Orthorhombic Cd2SnSiAs4 from first principles

Cd2SnSiAs4 was modelled from Cd2SnSiAs4 (I-4; itself a constructed crystal) by rearranging the Cd and Sn atoms into a pattern of space group Aem2.

How was it computed?
The geometry is from r2SCAN (VASP, 450 eV cutoff) under symmetry constraints. Single-point runs followed with the hybrid HSE06 (VASP). Values from PBEsol (VASP) follow a separate relaxation.

Computing times, on virtual CPUs of a shared Intel Xeon server
Method | k-points | One run
r2SCAN (VASP) | 4×4×3 | not given
r2SCAN (GPAW) | 4×4×3 | 8.8 min on 8 CPUs
PBEsol (VASP) | 4×4×3 | not given
SCAN (VASP) | 4×4×3 | not given
r2SCAN0 (VASP) | 2×2×2 | not given
HSE06 (VASP) | 2×2×2 | not given
One run is the wall time to compute the 16-atom cell from scratch, at fixed geometry with those k-points, plus any analysis of its bands, orbitals and charges, which differs between methods.

What does the calculation predict?
Property | r2SCAN | HSE06 | PBEsol
Band gap (eV) | 0.04 | 0.39 | 0.00
Formation energy (eV/atom) | −0.176 | n/a | −0.066
Volume per atom (Å³) | 26.22 | n/a | 25.94

The r2SCAN gap is so narrow that the bands may be crossed or inverted. r2SCAN0 typically makes a semiconductor's gap 0.7 eV too wide. The hybrid r2SCAN0 in the program VASP disagrees on the band gap, giving 1.24 eV.

What is known of its stability?
At 0 K, the machine-learned potential PET-OMAD-S finds no imaginary vibration at the zone centre. In r2SCAN another ordering, of space group C2, lies 23 meV/atom lower.

Where are the atoms?
The crystal is orthorhombic (Aem2). Its primitive cell in fractional coordinates:
a, b, c = 7.188, 7.188, 8.516 Å; α, β, γ = 90°, 90°, 72.48°
Si 0.0008 0.5008 0.7433
Si 0.5008 0.0008 0.2567
As 0.1149 0.6149 0.9654
As 0.6178 0.1178 0.4914
As 0.1119 0.1555 0.7527
As 0.6119 0.6555 0.2473
As 0.1178 0.6178 0.5086
As 0.6149 0.1149 0.0346
As 0.6555 0.6119 0.7527
As 0.1555 0.1119 0.2473
Cd 0.9917 0.9917 0
Cd 0.4992 0.9992 0.7692
Cd 0.9992 0.4992 0.2308
Cd 0.4917 0.4917 0
Sn 0.5083 0.5083 0.5
Sn 0.0083 0.0083 0.5